Relaxed structures from a DFT study of interstitial Ni in SiGe (F-43m); an ordered alloy

They can include metastable forms, forms that only their symmetry keeps from distorting, and reference structures, such as a clean host or a free molecule. Many lattices were held, and may come from another functional. Learned potentials proposed many of the starting structures, and made any amorphous part.

A supercell with the defect (108 Ge, 1 Ni and 108 Si atoms), relaxed in r2SCAN:
217
Lattice="-0.0001 0 -16.6403 16.6402 0 0.0001 0 -16.6402 0" pbc="T T T"
Ge 0.006 -16.636 -16.628
Ge 8.321 -13.867 -16.638
Ge 13.872 -13.86 -16.628
Ge 11.095 -11.09 -16.636
Ge 13.868 -8.317 -16.636
Ge 0 -5.546 -16.638
Ge 2.777 -2.772 -16.637
Ge 5.55 0 -16.637
Si 6.934 -15.252 -15.252
Si 12.48 -15.255 -15.255
Si 4.159 -12.478 -15.254
Si 9.708 -12.479 -15.253
Si 1.388 -9.707 -15.255
Si 6.933 -9.706 -15.253
Si 12.481 -9.703 -15.251
Si 4.16 -6.932 -15.253
Si 9.706 -6.933 -15.254
Si 15.254 -6.932 -15.252
Si 1.386 -4.158 -15.253
Si 6.933 -4.16 -15.254
Si 12.478 -4.161 -15.254
Si 4.163 -1.386 -15.251
Si 9.704 -1.387 -15.254
Si 15.251 -1.386 -15.254
Si 1.393 -15.25 -15.246
Si 15.256 -12.473 -15.246
Ge 0.003 -13.865 -13.863
Ge 5.546 -13.866 -13.867
Ge 11.094 -13.869 -13.867
Ge 2.774 -11.093 -13.865
Ge 8.32 -11.094 -13.866
Ge 13.868 -11.09 -13.863
Ge 0.001 -8.322 -13.868
Ge 5.547 -8.32 -13.866
Ge 11.093 -8.318 -13.864
Ge 2.774 -5.547 -13.866
Ge 8.32 -5.548 -13.867
Ge 13.866 -5.548 -13.867
Ge -0.002 -2.773 -13.867
Ge 5.549 -2.774 -13.865
Ge 11.091 -2.776 -13.869
Ge 2.777 0.001 -13.864
Ge 8.318 -0.001 -13.867
Ge 13.866 -0.001 -13.866
Si 4.161 -15.252 -12.479
Si 9.703 -15.254 -12.483
Si 15.254 -15.253 -12.481
Si 1.388 -12.478 -12.477
Si 6.931 -12.479 -12.482
Si 12.481 -12.48 -12.481
Si 4.16 -9.706 -12.48
Si 9.706 -9.706 -12.481
Si 15.254 -9.705 -12.479
Si 1.387 -6.935 -12.482
Si 6.933 -6.933 -12.481
Si 12.479 -6.931 -12.479
Si 4.16 -4.16 -12.481
Si 9.705 -4.161 -12.481
Si 15.252 -4.162 -12.483
Si 1.386 -1.386 -12.482
Si 6.934 -1.387 -12.48
Si 12.477 -1.389 -12.484
Ge 2.775 -13.867 -11.091
Ge 8.317 -13.868 -11.096
Ge 13.869 -13.867 -11.094
Ge 0.001 -11.093 -11.091
Ge 5.547 -11.094 -11.092
Ge 11.094 -11.095 -11.095
Ge 2.773 -8.321 -11.092
Ge 8.32 -8.321 -11.094
Ge 13.866 -8.321 -11.095
Ge -0.001 -5.55 -11.097
Ge 5.547 -5.548 -11.094
Ge 11.092 -5.546 -11.091
Ge 2.772 -2.774 -11.095
Ge 8.321 -2.775 -11.092
Ge 13.863 -2.779 -11.099
Ge 0.001 0 -11.094
Ge 5.546 -0.001 -11.095
Ge 11.088 -0.003 -11.099
Si 1.388 -15.254 -9.706
Si 6.93 -15.254 -9.709
Si 12.474 -15.257 -9.721
Si 4.16 -12.48 -9.705
Si 9.702 -12.48 -9.712
Si 15.253 -12.479 -9.705
Si 1.387 -9.706 -9.705
Si 6.933 -9.706 -9.707
Si 12.479 -9.707 -9.709
Si 4.16 -6.933 -9.707
Si 9.705 -6.933 -9.708
Si 15.252 -6.936 -9.71
Si 1.386 -4.165 -9.713
Si 6.933 -4.161 -9.708
Si 12.478 -4.158 -9.705
Si 4.16 -1.387 -9.709
Si 9.707 -1.389 -9.706
Si 15.249 -1.392 -9.72
Ge 0.017 -13.852 -8.316
Ge 5.546 -13.869 -8.319
Ge 11.083 -13.88 -8.332
Ge 2.777 -11.09 -8.318
Ge 8.319 -11.095 -8.32
Ge 13.864 -11.095 -8.321
Ge -0.001 -8.321 -8.319
Ge 5.55 -8.318 -8.32
Ge 11.091 -8.323 -8.322
Ge 13.863 -5.554 -8.325
Ge 2.772 -5.548 -8.32
Ge 8.322 -5.546 -8.32
Ge 5.544 -2.777 -8.322
Ge 11.1 -2.767 -8.313
Ge 16.627 -2.786 -8.333
Ge 2.773 -0.004 -8.321
Ge 8.314 -0.004 -8.324
Ge 13.867 0 -8.339
Si 15.259 -15.248 -6.966
Si 12.459 -12.484 -6.957
Si 1.381 -1.409 -6.957
Si 4.159 -15.255 -6.933
Si 9.695 -15.257 -6.941
Si 1.396 -12.47 -6.921
Si 6.933 -12.48 -6.933
Si 4.163 -9.703 -6.933
Si 9.704 -9.707 -6.934
Si 15.252 -9.707 -6.933
Si 1.386 -6.934 -6.933
Si 6.934 -6.932 -6.934
Si 12.477 -6.937 -6.936
Si 4.159 -4.162 -6.934
Si 9.708 -4.158 -6.935
Si 15.25 -4.173 -6.94
Si 6.929 -1.389 -6.936
Si 12.492 -1.375 -6.922
Ge 11.093 -11.095 -5.55
Ge 2.772 -2.774 -5.551
Ge 2.785 -13.861 -5.541
Ge 8.321 -13.867 -5.546
Ge 13.866 -13.803 -5.55
Ge 0.007 -11.083 -5.541
Ge 5.551 -11.091 -5.546
Ge 2.777 -8.317 -5.546
Ge 8.319 -8.321 -5.547
Ge 13.867 -8.32 -5.547
Ge 11.088 -5.553 -5.549
Ge 0.001 -5.547 -5.546
Ge 5.546 -5.548 -5.547
Ge 8.314 -2.778 -5.549
Ge 13.869 -2.793 -5.547
Ge 0.066 -0.006 -5.547
Ge 5.547 -0.001 -5.546
Ge 11.076 0.001 -5.545
Ni 14.391 -16.123 -5.026
Si 6.933 -15.253 -4.16
Si 1.406 -15.246 -4.154
Si 12.447 -15.242 -4.154
Si 4.168 -12.474 -4.157
Si 9.709 -12.479 -4.16
Si 15.26 -12.459 -4.152
Si 1.393 -9.699 -4.157
Si 6.935 -9.705 -4.159
Si 12.48 -9.708 -4.162
Si 4.161 -6.932 -4.159
Si 9.704 -6.936 -4.16
Si 15.254 -6.933 -4.16
Si 1.388 -4.158 -4.161
Si 6.93 -4.162 -4.161
Si 12.475 -4.172 -4.165
Si 4.158 -1.386 -4.162
Si 9.694 -1.391 -4.164
Si 15.263 -1.421 -4.154
Ge 2.784 -16.636 -2.767
Ge 5.551 -13.865 -2.771
Ge 11.097 -13.85 -2.755
Ge 16.634 -13.873 -2.778
Ge 2.774 -11.094 -2.771
Ge 8.322 -11.093 -2.772
Ge 13.872 -11.083 -2.766
Ge 0.003 -8.316 -2.771
Ge 5.546 -8.322 -2.772
Ge 11.094 -8.322 -2.774
Ge 8.317 -5.55 -2.774
Ge 2.775 -5.546 -2.773
Ge 13.868 -5.548 -2.773
Ge 0.017 -2.772 -2.755
Ge 5.546 -2.773 -2.774
Ge 11.082 -2.785 -2.786
Ge 8.32 0.001 -2.773
Ge 13.866 -0.003 -2.71
Si 4.167 -15.25 -1.381
Si 9.707 -15.253 -1.385
Si 15.26 -15.247 -1.365
Si 1.383 -12.484 -1.391
Si 6.936 -12.478 -1.385
Si 12.492 -12.47 -1.377
Si 4.159 -9.707 -1.385
Si 9.708 -9.706 -1.386
Si 15.257 -9.699 -1.381
Si 1.388 -6.93 -1.385
Si 6.931 -6.935 -1.386
Si 12.481 -6.934 -1.387
Si 4.16 -4.158 -1.386
Si 9.702 -4.164 -1.388
Si 15.252 -4.159 -1.385
Si 1.395 -1.375 -1.377
Si 6.932 -1.385 -1.387
Si 12.458 -1.407 -1.392
Ge 2.774 -13.865 0.001
Ge 0.003 -11.094 0
Ge 5.548 -11.093 0.001
Ge 2.775 -8.319 0.001
Ge 8.321 -8.321 0.001
Ge 5.547 -5.547 0.001
Ge 11.093 -5.548 -0.001
Ge 8.319 -2.774 -0.001
Ge 13.863 -2.774 -0.001
Ge 11.092 -0.004 0
